Relaxed structures from a DFT study of Mo(NtBu)2(NMe2)2 adsorbed on bare RuO2(110)

They can include metastable forms and reference structures, such as a clean host or a free molecule. Learned potentials proposed many of the starting structures, and made any amorphous part.

A slab (C12H30MoN4O72Ru36, net moment 9.1 μB), relaxed in r2SCAN+rVV10 with the first 36 atoms held:
155
Lattice="11.253 0 0 -4.1649 10.4539 0 0 0 33" pbc="T T F"
O 0 0 5
O 8.683 1.742 5
O 6.114 3.484 5
O 3.544 5.227 5
O 0.975 6.969 5
O -1.594 8.711 5
O 2.367 0.725 6.229
Ru 4.341 0.871 6.229
Ru 9.967 0.871 6.229
O 6.316 1.017 6.229
O -0.202 2.467 6.229
Ru 1.772 2.613 6.229
Ru 7.398 2.613 6.229
O 3.747 2.759 6.229
O 8.481 4.21 6.229
Ru -0.797 4.356 6.229
Ru 4.829 4.356 6.229
O 1.177 4.501 6.229
O 5.911 5.952 6.229
Ru 2.26 6.098 6.229
Ru 7.886 6.098 6.229
O -1.392 6.244 6.229
O 3.342 7.694 6.229
Ru -0.31 7.84 6.229
Ru 5.316 7.84 6.229
O 7.29 7.986 6.229
O 0.773 9.436 6.229
Ru -2.879 9.582 6.229
Ru 2.747 9.582 6.229
O 4.721 9.728 6.229
O 0 0 7.457
O 8.683 1.742 7.457
O 6.114 3.484 7.457
O 3.544 5.227 7.457
O 0.975 6.969 7.457
O -1.594 8.711 7.457
O 4.346 0.876 8.095
O 1.763 2.628 8.102
O -0.811 4.378 8.119
O 7.893 6.107 8.129
O 5.339 7.829 8.115
O 2.76 9.578 8.098
Ru 5.632 0 9.314
Ru 3.056 1.751 9.31
Ru 0.467 3.508 9.341
Ru 4.05 8.705 9.324
Ru 0.003 0.008 9.397
O 1.976 0.154 9.362
O 6.711 1.598 9.367
Ru 8.686 1.749 9.397
O -0.596 1.898 9.365
O 4.142 3.346 9.386
Ru 6.119 3.489 9.403
O 8.091 3.638 9.371
O 1.572 5.088 9.389
Ru 3.548 5.235 9.415
Ru 9.165 5.237 9.387
O 5.527 5.375 9.39
O -1 6.828 9.403
Ru 0.98 6.973 9.402
Ru 6.626 6.961 9.383
O 2.955 7.119 9.373
O 7.689 8.57 9.403
Ru -1.592 8.718 9.404
O 0.385 8.861 9.368
O 5.118 10.312 9.374
O 4.343 0.874 10.537
O 1.769 2.616 10.533
O 2.76 9.582 10.538
O -0.812 4.355 10.622
O 5.317 7.83 10.595
O 7.887 6.086 10.687
O 11.227 0.034 11.331
O 8.688 1.768 11.316
O 6.146 3.498 11.324
O 1 6.965 11.329
O -1.573 8.753 11.319
O 3.581 5.266 11.366
Ru 4.358 0.882 12.392
Ru 1.783 2.634 12.379
Ru 2.793 9.58 12.384
O 1.206 4.501 12.497
Ru 5.347 7.833 12.456
Ru -0.245 7.891 12.502
O 0.834 9.456 12.482
O 2.373 0.767 12.557
O 6.319 0.989 12.555
O -0.182 2.487 12.609
Ru 7.411 2.61 12.627
O 3.743 2.745 12.564
Ru -0.765 4.348 12.559
Ru 4.857 4.349 12.648
Ru 2.283 6.08 12.618
O 7.306 8.02 12.591
Ru -2.932 9.661 12.569
O 4.729 9.705 12.605
Ru 9.948 0.889 12.659
O 8.517 4.231 12.704
O 5.968 5.957 12.678
Ru 7.924 6.127 12.664
O -1.346 6.279 12.676
O 3.351 7.706 12.677
O 11.192 0.067 13.793
O 8.624 1.669 13.782
O 6.089 3.377 13.764
O 3.583 5.181 13.765
O -1.435 8.91 13.758
O 0.795 6.844 13.953
N -0.552 4.414 14.709
H 5.553 6.946 14.702
H 0.991 2.979 14.805
H 1.568 4.672 14.847
N 8.413 6.368 14.833
H 0.987 8.992 14.859
H 4.329 0.135 14.956
Mo -0.925 6.486 14.965
H 6.612 8.373 14.966
H 8.733 3.746 15.078
C 0.779 4.001 15.17
H 6.381 4.631 15.158
N -1.098 8.892 15.157
C 0.199 9.56 15.344
H 2.065 0.261 15.445
H 9.996 2.548 15.395
C 6.225 7.454 15.407
C 9.732 3.605 15.47
H -3.103 9.274 15.635
C -2.123 9.69 15.831
C 7.332 6.47 15.862
C 6.669 5.107 16.09
H 0.783 3.941 16.262
H 5.61 7.723 16.269
H 0.388 9.604 16.416
H -1.496 3.907 16.524
H 7.336 4.436 16.631
N -0.477 6.471 16.636
H 5.77 5.258 16.693
H -1.911 9.69 16.9
H 2.095 5.822 17.034
H 1.915 7.574 17.026
C 7.844 6.906 17.238
H -2.919 7.874 17.227
H 8.547 6.171 17.624
C 1.724 6.671 17.608
C 0.224 6.526 17.895
H 6.994 6.958 17.922
H 0.333 4.368 18.195
H -0.109 8.662 18.163
H 2.28 6.732 18.546
C -0.05 5.251 18.705
C -0.273 7.732 18.706
H -1.12 5.119 18.871
H -1.335 7.64 18.932
H 0.28 7.786 19.645
H 0.443 5.327 19.676

A slab (C12H30MoN4O72Ru36, net moment 9.5 μB), relaxed in r2SCAN+rVV10 with the first 36 atoms held:
155
Lattice="11.253 0 0 -4.1649 10.4539 0 0 0 33" pbc="T T F"
O 0 0 5
O 8.683 1.742 5
O 6.114 3.484 5
O 3.544 5.227 5
O 0.975 6.969 5
O -1.594 8.711 5
O 2.367 0.725 6.229
Ru 4.341 0.871 6.229
Ru 9.967 0.871 6.229
O 6.316 1.017 6.229
O -0.202 2.467 6.229
Ru 1.772 2.613 6.229
Ru 7.398 2.613 6.229
O 3.747 2.759 6.229
O 8.481 4.21 6.229
Ru -0.797 4.356 6.229
Ru 4.829 4.356 6.229
O 1.177 4.501 6.229
O 5.911 5.952 6.229
Ru 2.26 6.098 6.229
Ru 7.886 6.098 6.229
O -1.392 6.244 6.229
O 3.342 7.694 6.229
Ru -0.31 7.84 6.229
Ru 5.316 7.84 6.229
O 7.29 7.986 6.229
O 0.773 9.436 6.229
Ru -2.879 9.582 6.229
Ru 2.747 9.582 6.229
O 4.721 9.728 6.229
O 0 0 7.457
O 8.683 1.742 7.457
O 6.114 3.484 7.457
O 3.544 5.227 7.457
O 0.975 6.969 7.457
O -1.594 8.711 7.457
O 4.341 0.875 8.104
O 1.77 2.625 8.108
O -0.79 4.364 8.114
O 7.898 6.097 8.108
O 5.316 7.846 8.103
O 2.75 9.582 8.102
Ru 3.051 1.751 9.327
Ru 6.605 6.971 9.321
Ru 4.028 8.716 9.334
Ru 1.469 10.449 9.328
Ru -0.001 0.008 9.412
O 1.971 0.155 9.367
O 6.715 1.595 9.376
Ru 8.688 1.744 9.413
O -0.595 1.895 9.372
O 4.146 3.339 9.381
Ru 0.477 3.498 9.357
Ru 6.125 3.484 9.404
O 8.099 3.631 9.371
O 1.573 5.083 9.393
Ru -2.062 5.22 9.356
Ru 3.553 5.227 9.406
O 5.527 5.372 9.365
O -0.997 6.827 9.393
Ru 0.979 6.974 9.411
O 2.956 7.118 9.375
O 7.681 8.572 9.379
Ru -1.598 8.72 9.407
O 0.38 8.862 9.375
O 5.114 10.31 9.38
O 4.345 0.867 10.547
O 1.755 2.614 10.587
O -0.798 4.332 10.628
O 7.873 6.098 10.559
O 5.326 7.842 10.566
O 2.751 9.598 10.585
O -0.001 0.04 11.343
O 8.697 1.745 11.342
O 6.16 3.488 11.326
O 3.591 5.22 11.329
O 0.996 6.995 11.319
O -1.618 8.766 11.331
Ru 4.36 0.872 12.394
Ru 1.791 2.633 12.448
Ru 7.909 6.109 12.411
O -1.388 6.282 12.446
Ru 5.33 7.84 12.425
O 3.777 2.74 12.522
O 3.364 7.691 12.549
Ru 2.759 9.572 12.482
O 2.397 0.761 12.611
O 6.309 0.997 12.637
O 8.51 4.235 12.613
Ru -0.781 4.418 12.615
O 1.194 4.516 12.581
O 5.948 5.973 12.631
Ru 2.293 6.09 12.557
Ru -0.328 7.876 12.554
O 7.287 7.982 12.616
O 0.78 9.454 12.59
O 4.726 9.707 12.63
Ru 9.98 0.889 12.673
O -0.18 2.523 12.712
Ru 7.412 2.615 12.655
Ru 4.872 4.345 12.652
Ru -2.89 9.616 12.677
O 3.591 5.17 13.732
O -1.613 8.757 13.749
O 0.001 0.019 13.817
O 8.66 1.713 13.789
O 6.132 3.473 13.803
O 0.908 6.92 13.788
H 2.6 9.066 14.416
H 2.671 3.012 14.454
H 8.313 5.402 14.579
N -0.86 4.896 14.735
H -1.817 6.818 14.748
H 4.565 7.349 14.906
C -1.996 5.786 15.037
H 1.284 2.042 15.129
H -0.389 2.895 15.248
C 2.295 2.416 15.298
H 9.149 3.277 15.321
H 2.95 1.546 15.406
C -1.102 3.667 15.517
C 2.358 8.762 15.518
Mo 1.026 6.071 15.596
H 1.302 9.013 15.625
N 2.63 7.411 15.761
H 4.397 3.952 15.944
C 4.039 7.146 15.866
H -2.194 5.775 16.112
H 4.224 6.105 16.107
H 2.995 9.447 16.091
N 1.778 4.613 16.212
C 2.388 3.348 16.521
H -1.008 3.884 16.585
H 4.506 7.796 16.619
C 3.873 3.589 16.829
N 0.056 6.85 16.828
H 4.335 2.649 17.142
H 0.643 2.559 17.551
H 3.979 4.314 17.638
C 1.708 2.702 17.732
H -2.31 7.716 17.728
H -1.115 9.013 17.808
H 2.156 1.727 17.936
C -0.302 7.045 18.211
C -1.434 8.077 18.27
H -1.656 5.355 18.378
H 1.291 8.5 18.458
H 1.833 3.333 18.614
H 0.038 4.974 18.733
C -0.744 5.726 18.849
H 1.746 6.847 18.891
C 0.941 7.583 18.933
H -1.721 8.271 19.305
H -0.943 5.868 19.913
H 0.704 7.796 19.978

A slab (C12H30MoN4O72Ru36, net moment 10.4 μB), relaxed in r2SCAN+rVV10 with the first 36 atoms held:
155
Lattice="11.253 0 0 -4.1649 10.4539 0 0 0 33" pbc="T T F"
O 0 0 5
O 8.683 1.742 5
O 6.114 3.484 5
O 3.544 5.227 5
O 0.975 6.969 5
O -1.594 8.711 5
O 2.367 0.725 6.229
Ru 4.341 0.871 6.229
Ru 9.967 0.871 6.229
O 6.316 1.017 6.229
O -0.202 2.467 6.229
Ru 1.772 2.613 6.229
Ru 7.398 2.613 6.229
O 3.747 2.759 6.229
O 8.481 4.21 6.229
Ru -0.797 4.356 6.229
Ru 4.829 4.356 6.229
O 1.177 4.501 6.229
O 5.911 5.952 6.229
Ru 2.26 6.098 6.229
Ru 7.886 6.098 6.229
O -1.392 6.244 6.229
O 3.342 7.694 6.229
Ru -0.31 7.84 6.229
Ru 5.316 7.84 6.229
O 7.29 7.986 6.229
O 0.773 9.436 6.229
Ru -2.879 9.582 6.229
Ru 2.747 9.582 6.229
O 4.721 9.728 6.229
O 0 0 7.457
O 8.683 1.742 7.457
O 6.114 3.484 7.457
O 3.544 5.227 7.457
O 0.975 6.969 7.457
O -1.594 8.711 7.457
O 4.346 0.874 8.106
O 1.776 2.618 8.099
O -0.802 4.359 8.104
O 7.89 6.099 8.109
O 5.322 7.838 8.104
O 2.744 9.588 8.103
Ru 5.63 0.004 9.339
Ru 3.062 1.747 9.327
Ru 0.487 3.489 9.315
Ru 6.622 6.956 9.345
Ru 4.028 8.714 9.316
Ru 0.002 0.001 9.402
O 1.977 0.152 9.368
O 6.713 1.598 9.391
Ru 8.687 1.747 9.409
O -0.591 1.891 9.365
O 4.142 3.342 9.389
Ru 6.116 3.488 9.433
O 8.089 3.637 9.392
O 1.574 5.081 9.378
Ru 3.549 5.228 9.42
Ru 9.158 5.244 9.351
O 5.524 5.372 9.389
O -1 6.829 9.385
Ru 0.979 6.969 9.414
O 2.951 7.116 9.373
O 7.687 8.563 9.378
Ru -1.592 8.716 9.407
O 0.384 8.86 9.379
O 5.114 10.309 9.37
O 5.308 7.831 10.532
O 4.339 0.884 10.571
O 1.776 2.62 10.564
O -0.801 4.36 10.552
O 7.884 6.087 10.633
O 2.754 9.577 10.58
O 0.008 0.015 11.319
O 8.715 1.736 11.335
O 0.991 6.961 11.334
O -1.593 8.727 11.323
O 6.113 3.5 11.358
O 3.535 5.236 11.365
Ru 4.335 0.871 12.436
Ru 1.774 2.619 12.415
Ru -0.794 4.357 12.398
Ru 5.309 7.84 12.372
Ru 2.742 9.596 12.448
O 6.306 1.033 12.534
O 7.252 7.995 12.495
O 0.775 9.452 12.548
O 2.37 0.752 12.612
O -0.185 2.481 12.614
Ru 7.436 2.602 12.578
O 3.741 2.764 12.626
O 8.513 4.214 12.608
Ru 4.809 4.386 12.619
O 1.161 4.488 12.644
O 5.89 5.976 12.586
Ru 7.886 6.112 12.632
O -1.374 6.219 12.56
O 3.356 7.718 12.629
Ru -0.304 7.833 12.6
Ru -2.893 9.589 12.615
O 4.721 9.703 12.586
Ru 9.986 0.852 12.669
Ru 2.254 6.11 12.707
O -1.629 8.691 13.717
O 8.71 1.674 13.769
O 3.503 5.264 13.818
O 0.976 6.983 13.806
O 7.084 10.438 13.799
O 6.194 3.519 13.915
H 2.912 10.337 14.442
H 4.412 1.04 14.475
N 7.917 6.396 14.511
H -1.307 5.959 14.824
H 5.859 6.695 14.828
H 1.999 8.798 14.903
H -0.287 9.796 14.891
H -0.773 2.821 14.989
H 6.886 8.163 14.954
C 6.825 7.083 15.167
C 2.464 9.726 15.249
C 4.272 0.281 15.274
C -2.176 6.322 15.365
Mo 6.584 3.149 15.79
H -1.947 7.321 15.755
H 3.525 0.745 15.924
H 3.804 3.538 15.899
H 3.311 9.475 15.891
C 5.616 0.161 16.004
H 9.23 0.872 16.003
C -0.598 3.184 16.002
H -0.422 4.26 15.982
N 6.118 1.498 16.099
H 8.859 5.643 16.195
H 6.889 6.952 16.249
N 8.246 3.41 16.311
H 0.303 2.698 16.388
C 4.059 4.078 16.813
H 3.513 5.027 16.773
C 9.449 2.831 16.885
N 5.49 4.329 16.883
C 9.33 1.31 16.997
H 0.802 9.009 17.305
C 1.215 10.016 17.395
H 10.224 0.902 17.474
H 8.455 1.04 17.591
H 3.71 3.502 17.682
H 2.155 9.962 17.945
H 4.681 0.183 17.958
C 5.865 5.11 18.039
H 5.362 6.086 18.019
H 6.942 5.267 18.055
H -1.564 4.536 18.214
C 9.626 3.448 18.279
H -0.709 3.076 18.74
H 8.781 3.186 18.92
H 5.57 4.608 18.971

The free adsorbate (C12H30MoN4), relaxed in r2SCAN+rVV10:
47
C12H30MoN4
Mo 0.288 0.057 -0.709
C 1.436 -1.295 2.709
C 1.778 0.06 2.079
C 3.299 0.26 2.066
C 1.111 1.192 2.866
N 1.308 0.079 0.72
H 1.894 -2.104 2.138
H 0.356 -1.446 2.712
H 1.8 -1.342 3.738
H 3.55 1.219 1.609
H 3.697 0.244 3.083
H 3.781 -0.532 1.491
H 0.03 1.052 2.883
H 1.326 2.154 2.399
H 1.479 1.212 3.894
C -2.598 0.17 1.698
C -2.725 -0.148 0.206
C -3.229 -1.584 0.018
C -3.692 0.839 -0.459
N -1.446 -0.03 -0.439
H -1.896 -0.519 2.17
H -2.227 1.187 1.834
H -3.566 0.081 2.196
H -3.318 -1.818 -1.044
H -2.529 -2.29 0.468
H -4.208 -1.712 0.486
H -3.326 1.86 -0.344
H -4.683 0.769 -0.006
H -3.78 0.621 -1.525
C -0.344 2.394 -2.537
N 0.63 1.72 -1.704
C 1.899 2.415 -1.683
H -0.011 2.437 -3.583
H -1.301 1.876 -2.502
H -0.497 3.43 -2.2
H 2.34 2.469 -2.689
H 2.605 1.906 -1.029
H 1.775 3.448 -1.324
C 2.078 -2.2 -1.661
N 0.787 -1.549 -1.731
C -0.107 -2.22 -2.652
H 1.968 -3.255 -1.368
H 2.717 -1.704 -0.934
H 2.586 -2.184 -2.636
H -1.081 -1.733 -2.665
H -0.248 -3.272 -2.364
H 0.296 -2.212 -3.675

A slab (C12H30MoN4O72Ru36, net moment 1.9 μB), relaxed in rev-vdW-DF2 with the first 36 atoms held:
155
Lattice="11.316 0 0 -4.1882 10.5124 0 0 0 33.1848" pbc="T T F"
O 0 0 5.028
O 8.732 1.752 5.028
O 6.148 3.503 5.028
O 3.564 5.256 5.028
O 0.981 7.008 5.028
O -1.603 8.76 5.028
O 2.38 0.729 6.264
Ru 4.365 0.876 6.264
Ru 10.023 0.876 6.264
O 6.351 1.023 6.264
O -0.203 2.481 6.264
Ru 1.782 2.628 6.264
Ru 7.439 2.628 6.264
O 3.768 2.775 6.264
O 8.528 4.234 6.264
Ru -0.802 4.38 6.264
Ru 4.856 4.38 6.264
O 1.184 4.526 6.264
O 5.944 5.985 6.264
Ru 2.273 6.132 6.264
Ru 7.93 6.132 6.264
O -1.4 6.279 6.264
O 3.361 7.737 6.264
Ru -0.312 7.884 6.264
Ru 5.346 7.884 6.264
O 7.331 8.031 6.264
O 0.777 9.489 6.264
Ru -2.895 9.636 6.264
Ru 2.762 9.636 6.264
O 4.747 9.783 6.264
O 0 0 7.499
O 8.732 1.752 7.499
O 6.148 3.503 7.499
O 3.564 5.256 7.499
O 0.981 7.008 7.499
O -1.603 8.76 7.499
O 4.372 0.881 8.151
O 1.774 2.643 8.158
O -0.817 4.4 8.177
O 7.936 6.139 8.188
O 5.37 7.876 8.173
O 2.775 9.634 8.155
Ru 0.004 0.004 9.436
Ru 5.665 0 9.363
O 1.985 0.146 9.407
O 6.754 1.617 9.425
Ru 3.073 1.759 9.357
Ru 8.732 1.759 9.444
O -0.604 1.899 9.417
O 4.168 3.372 9.434
Ru 0.468 3.524 9.388
Ru 6.151 3.509 9.442
O 8.131 3.652 9.422
O 1.582 5.122 9.436
Ru 9.215 5.267 9.432
O 5.551 5.4 9.431
O -1.003 6.872 9.449
Ru 0.984 7.011 9.444
Ru 6.661 6.998 9.428
O 2.965 7.153 9.418
O 7.74 8.62 9.446
Ru -1.599 8.766 9.448
Ru 4.071 8.755 9.376
O 0.383 8.903 9.418
O 5.152 10.377 9.429
Ru 3.565 5.263 9.453
O 4.367 0.877 10.575
O 1.78 2.629 10.571
O 5.349 7.876 10.633
O 2.775 9.636 10.58
O -0.813 4.383 10.656
O 7.928 6.124 10.716
O -0.009 0.025 11.371
O 8.741 1.789 11.37
O 6.176 3.538 11.368
O 3.605 5.306 11.405
O 1.014 7.007 11.383
O -1.576 8.815 11.378
Ru 1.799 2.66 12.443
Ru 4.397 0.903 12.457
O 1.213 4.535 12.538
Ru 5.389 7.889 12.519
O 0.847 9.53 12.54
Ru 2.815 9.654 12.452
O 2.408 0.786 12.586
O 6.36 1.013 12.569
O -0.168 2.505 12.617
O 3.768 2.773 12.584
Ru -0.754 4.382 12.624
Ru -0.24 7.939 12.564
O 7.365 8.066 12.639
Ru -2.934 9.733 12.627
O 4.773 9.767 12.614
Ru 10.033 0.898 12.664
Ru 7.457 2.664 12.654
O 8.577 4.28 12.747
Ru 4.89 4.402 12.672
O 6.013 6.013 12.719
Ru 2.303 6.13 12.664
Ru 7.985 6.177 12.739
O -1.345 6.314 12.685
O 3.379 7.773 12.69
O 8.678 1.679 13.74
O 11.287 0.053 13.834
O 6.089 3.401 13.783
O 3.576 5.229 13.79
O -1.445 8.97 13.806
O 0.831 6.878 13.993
H 1.03 2.977 14.815
N -0.535 4.412 14.768
H 5.606 6.994 14.752
H 1.593 4.687 14.908
N 8.476 6.384 14.863
H 0.99 9.032 14.923
H 4.361 0.134 15.02
Mo -0.9 6.498 14.995
H 8.802 3.746 15.124
H 6.685 8.415 15.054
C 0.805 3.995 15.215
H 6.448 4.629 15.183
N -1.108 8.95 15.22
H 10.066 2.522 15.408
C 0.198 9.608 15.411
H 2.089 0.275 15.544
C 9.808 3.587 15.512
C 6.29 7.48 15.474
H -3.123 9.343 15.704
C 7.398 6.479 15.905
C -2.131 9.746 15.908
C 6.733 5.11 16.123
H 0.814 3.896 16.312
H 5.673 7.735 16.35
H 0.388 9.651 16.491
H -1.48 3.861 16.582
H 7.4 4.431 16.673
H 5.82 5.253 16.724
N -0.438 6.503 16.677
H 2.154 5.854 17.043
H 1.971 7.619 17.041
H -1.919 9.723 16.985
C 7.923 6.9 17.286
H -2.906 7.879 17.283
C 1.782 6.707 17.627
H 8.639 6.158 17.659
C 0.28 6.559 17.931
H 7.074 6.938 17.986
H 0.402 4.388 18.224
H -0.041 8.707 18.23
H 2.352 6.768 18.567
C 0.022 5.276 18.745
C -0.209 7.762 18.762
H -1.053 5.138 18.93
H -1.278 7.673 18.994
H 0.534 5.35 19.716
H 0.351 7.802 19.708

A slab (C12H30MoN4O72Ru36, net moment 6.4 μB), relaxed in vdW-DF2 with the first 36 atoms held:
155
Lattice="11.6063 0 0 -4.2956 10.7821 0 0 0 34.0362" pbc="T T F"
O 0 0 5.157
O 8.956 1.797 5.157
O 6.306 3.593 5.157
O 3.655 5.391 5.157
O 1.006 7.188 5.157
O -1.644 8.985 5.157
O 2.441 0.748 6.425
Ru 4.477 0.898 6.425
Ru 10.28 0.898 6.425
O 6.514 1.049 6.425
O -0.208 2.545 6.425
Ru 1.828 2.695 6.425
Ru 7.63 2.695 6.425
O 3.865 2.846 6.425
O 8.747 4.342 6.425
Ru -0.822 4.493 6.425
Ru 4.981 4.493 6.425
O 1.214 4.642 6.425
O 6.097 6.139 6.425
Ru 2.331 6.29 6.425
Ru 8.134 6.29 6.425
O -1.436 6.44 6.425
O 3.447 7.936 6.425
Ru -0.32 8.086 6.425
Ru 5.483 8.086 6.425
O 7.519 8.237 6.425
O 0.797 9.732 6.425
Ru -2.969 9.883 6.425
Ru 2.833 9.883 6.425
O 4.869 10.034 6.425
O 0 0 7.691
O 8.956 1.797 7.691
O 6.306 3.593 7.691
O 3.655 5.391 7.691
O 1.006 7.188 7.691
O -1.644 8.985 7.691
O 4.482 0.9 8.36
O 1.819 2.707 8.366
O -0.837 4.508 8.389
O 8.139 6.292 8.401
O 5.502 8.077 8.381
O 2.842 9.88 8.364
Ru 3.15 1.8 9.6
Ru 0.479 3.613 9.634
Ru 4.172 8.978 9.617
Ru 1.512 10.781 9.608
Ru 0.002 0.001 9.68
O 2.034 0.15 9.653
O 6.923 1.654 9.665
Ru 8.956 1.801 9.687
O -0.62 1.949 9.663
O 4.271 3.452 9.673
Ru 6.307 3.598 9.691
O 8.339 3.746 9.673
O 1.618 5.249 9.678
Ru 3.655 5.396 9.696
Ru 9.454 5.396 9.683
O 5.695 5.539 9.679
O -1.031 7.042 9.692
Ru 1.008 7.189 9.691
Ru 6.831 7.176 9.671
O 3.042 7.337 9.666
O 7.935 8.836 9.686
Ru -1.643 8.986 9.69
O 0.393 9.13 9.665
O 5.28 10.636 9.666
O 1.825 2.693 10.849
O 4.477 0.894 10.856
O -0.835 4.493 10.943
O 5.489 8.077 10.906
O 2.843 9.88 10.864
O 8.134 6.282 11.001
O 11.586 0.013 11.667
O 8.958 1.815 11.656
O 6.324 3.617 11.663
O 3.687 5.422 11.695
O 1.024 7.177 11.684
O -1.63 9.018 11.665
Ru 4.495 0.907 12.779
Ru 1.839 2.704 12.758
Ru 5.507 8.079 12.828
Ru 2.867 9.882 12.778
O 2.452 0.779 12.915
O 6.508 1.024 12.92
O 3.852 2.823 12.937
O 1.242 4.633 12.881
Ru -0.267 8.125 12.888
O 0.851 9.748 12.873
Ru 10.273 0.903 13.014
O -0.175 2.555 12.956
Ru 7.641 2.708 12.982
Ru -0.779 4.475 12.959
Ru 4.992 4.503 13.027
O 6.145 6.165 13.047
Ru 2.355 6.263 12.996
Ru 8.177 6.311 13.046
O 3.446 7.95 13.014
O 7.537 8.256 12.994
Ru -3.026 9.957 12.959
O 4.872 9.999 12.966
O 8.791 4.367 13.075
O -1.397 6.462 13.052
O 8.914 1.723 14.117
O 6.262 3.527 14.126
O 11.565 0.049 14.181
O 3.67 5.356 14.172
O -1.493 9.164 14.191
O 0.772 7.065 14.411
H 1.079 3.094 15.244
N -0.527 4.501 15.2
H 1.606 4.796 15.341
H 5.883 6.974 15.259
N 8.75 6.488 15.405
H 0.949 9.306 15.37
H 4.376 0.091 15.477
Mo -0.916 6.618 15.496
H 9.118 3.756 15.556
C 0.841 4.094 15.647
N -1.154 9.128 15.645
H 6.806 4.62 15.72
H 6.846 8.419 15.652
H 10.407 2.573 15.801
C 10.12 3.617 15.935
C 0.142 9.844 15.855
H 2.062 0.142 16.009
C 6.491 7.459 16.025
H -3.191 9.442 16.121
C -2.229 9.882 16.343
C 7.657 6.514 16.464
H 0.855 3.998 16.736
C 7.067 5.091 16.662
H 5.838 7.646 16.881
H 0.319 9.877 16.93
H -1.462 3.857 17.004
H 7.768 4.449 17.197
N -0.423 6.632 17.184
H 6.157 5.173 17.264
H -2.028 9.838 17.414
H 2.211 6.008 17.51
H 2.014 7.761 17.497
C 8.156 6.968 17.862
H -3.04 7.974 17.86
C 1.848 6.858 18.088
H 8.914 6.285 18.24
C 0.34 6.698 18.432
H 7.31 6.95 18.553
H 0.466 4.524 18.719
H 0.009 8.849 18.728
H 2.433 6.931 19.009
C 0.103 5.401 19.254
C -0.145 7.915 19.269
H -0.959 5.263 19.465
H -1.203 7.824 19.516
H 0.639 5.47 20.204
H 0.426 7.965 20.199

A slab (C12H30MoN4O72Ru36, net moment 3.2 μB), relaxed in rev-vdW-DF2 with the first 36 atoms held:
155
Lattice="11.316 0 0 -4.1882 10.5124 0 0 0 33.1848" pbc="T T F"
O 0 0 5.028
O 8.732 1.752 5.028
O 6.148 3.503 5.028
O 3.564 5.256 5.028
O 0.981 7.008 5.028
O -1.603 8.76 5.028
O 2.38 0.729 6.264
Ru 4.365 0.876 6.264
Ru 10.023 0.876 6.264
O 6.351 1.023 6.264
O -0.203 2.481 6.264
Ru 1.782 2.628 6.264
Ru 7.439 2.628 6.264
O 3.768 2.775 6.264
O 8.528 4.234 6.264
Ru -0.802 4.38 6.264
Ru 4.856 4.38 6.264
O 1.184 4.526 6.264
O 5.944 5.985 6.264
Ru 2.273 6.132 6.264
Ru 7.93 6.132 6.264
O -1.4 6.279 6.264
O 3.361 7.737 6.264
Ru -0.312 7.884 6.264
Ru 5.346 7.884 6.264
O 7.331 8.031 6.264
O 0.777 9.489 6.264
Ru -2.895 9.636 6.264
Ru 2.762 9.636 6.264
O 4.747 9.783 6.264
O 0 0 7.499
O 8.732 1.752 7.499
O 6.148 3.503 7.499
O 3.564 5.256 7.499
O 0.981 7.008 7.499
O -1.603 8.76 7.499
O 4.372 0.879 8.161
O 1.786 2.63 8.156
O -0.804 4.384 8.159
O 7.932 6.131 8.166
O 5.348 7.884 8.159
O 2.757 9.64 8.159
Ru 0.001 0 9.434
Ru 5.66 0.003 9.382
O 1.984 0.143 9.419
O 6.754 1.615 9.44
Ru 3.079 1.755 9.374
O -0.603 1.895 9.417
O 4.171 3.366 9.437
Ru 0.49 3.507 9.363
O 8.129 3.649 9.438
O 1.588 5.117 9.429
Ru 9.21 5.269 9.393
O 5.551 5.394 9.436
O -1.005 6.873 9.433
Ru 0.981 7.008 9.446
Ru 6.654 6.995 9.389
O 2.963 7.146 9.426
O 7.735 8.614 9.425
Ru 4.05 8.761 9.364
O 0.377 8.903 9.428
O 5.145 10.374 9.418
Ru 8.734 1.756 9.459
Ru 6.15 3.506 9.463
Ru 3.57 5.255 9.468
Ru -1.604 8.764 9.457
O 4.364 0.887 10.606
O 1.788 2.637 10.595
O -0.809 4.378 10.584
O 5.336 7.871 10.569
O 2.771 9.636 10.611
O 7.923 6.116 10.671
O 0.001 0.004 11.353
O 8.752 1.748 11.401
O 6.149 3.517 11.407
O 3.567 5.261 11.426
O 0.987 6.999 11.372
O -1.606 8.768 11.387
Ru 5.33 7.881 12.431
Ru 4.354 0.868 12.496
Ru 1.784 2.634 12.475
Ru -0.804 4.375 12.452
O 7.281 8.044 12.541
Ru 2.75 9.649 12.506
O 2.371 0.757 12.606
O 6.332 1.029 12.577
O -0.178 2.493 12.619
O 3.756 2.764 12.635
O 1.159 4.51 12.629
O 5.936 6.012 12.642
O -1.389 6.249 12.586
O 3.363 7.767 12.632
O 0.78 9.497 12.569
O 4.74 9.749 12.609
Ru 10.074 0.831 12.695
Ru 7.468 2.615 12.653
O 8.556 4.244 12.654
Ru 4.847 4.393 12.691
Ru 7.928 6.149 12.67
Ru 2.235 6.158 12.713
Ru -0.304 7.868 12.653
Ru -2.936 9.657 12.664
O 8.742 1.695 13.74
O -1.642 8.732 13.721
O 3.535 5.262 13.773
O 0.971 7.026 13.886
O -4.185 10.502 13.919
O 6.221 3.522 14.022
H 4.451 1.143 14.458
H 2.802 10.335 14.542
N 7.986 6.431 14.573
H -0.402 9.947 14.821
H -1.341 5.79 14.863
H 5.942 6.849 14.893
H 1.852 8.825 15.043
H -0.829 2.795 15.128
H 7.056 8.26 15.063
C 4.196 0.366 15.231
C 6.937 7.172 15.247
C -2.165 6.26 15.411
C 2.319 9.766 15.374
H 3.413 0.867 15.823
H -1.815 7.247 15.771
Mo 6.552 3.154 15.913
H 9.181 0.787 16.018
H 3.755 3.65 16.044
C 5.479 0.185 16.063
H 3.148 9.531 16.058
N 6.02 1.507 16.205
C -0.667 3.081 16.176
H -0.457 4.158 16.236
H 8.889 5.623 16.273
H 6.986 7.005 16.334
N 8.232 3.339 16.444
H 0.218 2.536 16.544
H 3.545 5.182 16.899
C 9.262 1.177 17.042
C 9.413 2.704 17.016
C 4.046 4.198 16.952
N 5.493 4.378 17.013
H 0.475 9.102 17.301
C 0.924 10.099 17.431
H 10.143 0.722 17.521
H 8.362 0.89 17.606
H 3.668 3.654 17.84
H 4.394 0.237 17.95
H 5.447 6.16 18.137
H 1.823 10.002 18.056
C 5.911 5.156 18.163
H 7.001 5.266 18.174
C 9.57 3.242 18.45
H -1.665 4.34 18.446
H -0.836 2.83 18.912
H 8.703 2.957 19.064
H 5.596 4.673 19.109
